Relaxed surfaces of AuSbNaK (Pmmn)

Miller indices refer to the conventional cell with roughly a = 6.1 Å, b = 9.9 Å, c = 7.7 Å. A slab's termination, or an adsorbate's site, needn't be the most stable one. Unless it was free, the lattice is the bulk crystal's, which may come from another functional.

A (010) slab (8 Au, 8 K, 8 Na and 8 Sb atoms), relaxed in r2SCAN+rVV10:
32
Lattice="6.0863 0 0 0 7.7356 0 0 0 33.902" pbc="T T F"
K 1.522 3.135 7.615
Na 4.565 0.192 8.46
Sb 4.565 3.339 9.322
Au 0.012 5.526 9.537
Au 3.031 5.526 9.537
Sb 1.522 7.712 9.735
K 1.522 3.075 11.292
Na 4.565 0.938 11.556
K 4.565 4.869 12.551
Na 1.522 7.255 12.889
Au 0.015 2.206 14.445
Au 3.028 2.206 14.445
Sb 1.522 4.425 14.44
Sb 4.565 0.042 14.588
Na 1.522 7.191 16.131
K 4.565 4.716 16.292
K 1.522 3.02 17.61
Na 4.565 0.545 17.771
Sb 1.522 7.693 19.314
Sb 4.565 3.31 19.462
Au 3.058 5.53 19.457
Au 6.071 5.53 19.457
Na 4.565 0.481 21.013
K 1.522 2.867 21.351
Na 1.522 6.797 22.346
K 4.565 4.66 22.61
Sb 4.565 0.024 24.167
Au 3.055 2.21 24.365
Au 6.075 2.21 24.365
Sb 1.522 4.397 24.58
Na 1.522 7.544 25.442
K 4.565 4.601 26.287

A (031) slab (16 Au, 16 K, 16 Na and 16 Sb atoms), relaxed in r2SCAN+rVV10 with the first 32 atoms held:
64
Lattice="6.0863 0 0 0 25.2003 0 0 0 30.1135" pbc="T T F"
Sb 4.565 4.005 12.577
Sb 4.565 17.155 12.81
Na 4.565 0.812 13.025
Na 4.565 9.227 12.989
K 4.565 22.185 12.981
K 4.565 13.655 13.287
Au 3.071 6.068 13.451
Au 6.059 6.068 13.451
Au 0.028 19.133 13.647
Au 3.015 19.133 13.647
K 1.522 11.545 13.811
K 1.522 3.015 14.117
Na 1.522 15.973 14.109
Na 1.522 24.388 14.073
Sb 1.522 8.045 14.288
Sb 1.522 21.196 14.521
Sb 4.565 11.128 15.593
Sb 4.565 24.279 15.826
K 4.565 4.108 15.997
Na 4.565 7.936 16.041
Na 4.565 16.351 16.004
K 4.565 20.779 16.303
Au 3.071 13.191 16.466
Au 6.059 13.191 16.466
Au 0.028 1.056 16.663
Au 3.015 1.056 16.663
K 1.522 18.669 16.826
Na 1.522 6.312 17.088
K 1.522 10.139 17.132
Na 1.522 23.097 17.125
Sb 1.522 15.169 17.303
Sb 1.522 3.119 17.536
K 1.522 23.524 7.804
Sb 4.565 22.227 9.347
K 4.565 14.448 9.463
Sb 4.565 9.998 10.009
Na 4.565 1.878 10.193
Au 3.151 24.252 10.53
Au 5.979 24.252 10.53
K 1.522 4.836 10.796
Au 0.025 11.967 10.838
Au 3.018 11.967 10.838
Na 4.565 19.43 10.803
Na 1.522 9.312 10.925
K 1.522 21.385 11.055
Sb 1.522 0.979 11.278
Sb 1.522 14.146 11.414
Na 1.522 17.175 11.413
Na 4.565 15.149 18.7
Sb 4.565 18.178 18.699
Sb 4.565 6.145 18.836
K 4.565 10.939 19.058
Na 4.565 23.012 19.188
K 4.565 2.288 19.317
Na 1.522 12.894 19.31
Au 3.068 20.357 19.276
Au 6.062 20.357 19.276
Au 0.108 8.072 19.583
Au 2.935 8.072 19.583
Na 1.522 5.246 19.921
Sb 1.522 22.326 20.105
K 1.522 17.876 20.651
Sb 1.522 10.097 20.767
K 4.565 8.8 22.31

A (011) slab (8 Au, 8 K, 8 Na and 8 Sb atoms), relaxed in r2SCAN+rVV10 with the first 11 atoms held:
32
Lattice="6.0863 0 0 0 12.5036 0 0 0 27.5028" pbc="T T F"
Na 4.565 3.567 11.807
K 4.565 10.136 11.973
Sb 1.522 1.905 12.375
Sb 1.522 8.527 12.844
K 1.522 5.201 13.645
Na 4.565 0.964 13.857
Na 1.522 11.54 13.992
K 4.565 7.302 14.204
Sb 4.565 3.977 15.005
Sb 4.565 10.598 15.475
K 1.522 2.367 15.877
K 4.565 2.467 7.979
Na 1.522 6.701 8.523
Na 4.565 8.734 8.764
Sb 4.565 11.808 8.816
Sb 4.565 5.702 9.293
K 1.522 10.526 9.792
Na 1.522 4.207 10.342
Au 3.132 0.712 10.657
Au 5.998 0.712 10.657
Au 3.063 7.19 11.07
Au 6.067 7.19 11.07
Na 1.522 9.281 16.208
Au 0.033 5.453 16.612
Au 3.01 5.453 16.612
Au 3.062 12.013 17.172
Au 6.067 12.013 17.172
Na 4.565 7.852 17.68
Sb 1.522 6.89 18.271
K 4.565 2.685 18.473
Sb 1.522 0.773 18.908
K 1.522 10.048 19.807

A (021) slab (12 Au, 12 K, 12 Na and 12 Sb atoms), relaxed in r2SCAN+rVV10 with the first 20 atoms held:
48
Lattice="6.0863 0 0 0 18.3264 0 0 0 27.9576" pbc="T T F"
K 4.565 6.982 11.821
Sb 1.522 1.283 11.885
Sb 4.565 10.513 11.926
K 1.522 4.814 11.99
K 4.565 15.446 12.922
Na 1.522 9.133 13.013
Au 0.028 12.325 13.078
Au 3.015 12.325 13.078
Na 4.565 0.887 13.596
Sb 4.565 4.11 13.679
Sb 1.522 14.216 14.278
Na 1.522 17.439 14.362
Au 3.071 6.001 14.88
Au 6.059 6.001 14.88
Na 4.565 9.194 14.945
K 1.522 2.881 15.035
Sb 1.522 7.814 16.031
K 4.565 13.512 15.967
K 1.522 11.345 16.137
Sb 4.565 17.043 16.073
Sb 4.565 3.983 7.948
K 1.522 17.756 8.005
K 4.565 8.576 8.224
Na 1.522 3.402 8.548
Au 3.066 5.844 9.109
Au 6.064 5.844 9.109
Sb 4.565 16.059 9.333
Sb 1.522 7.829 10.048
Na 4.565 13.104 10.33
Na 4.565 2.435 10.617
Na 1.522 10.821 10.598
K 1.522 14.976 10.855
Au 3.155 17.824 10.866
Au 5.974 17.824 10.866
Au 0.112 0.503 17.091
Au 2.931 0.503 17.091
K 4.565 3.35 17.103
Na 1.522 15.891 17.341
Na 4.565 7.505 17.36
Na 1.522 5.222 17.628
Sb 4.565 10.498 17.91
Sb 1.522 2.267 18.625
Au 0.022 12.483 18.848
Au 3.021 12.483 18.848
Na 4.565 14.924 19.409
K 1.522 9.75 19.734
K 4.565 0.571 19.953
Sb 1.522 14.344 20.009
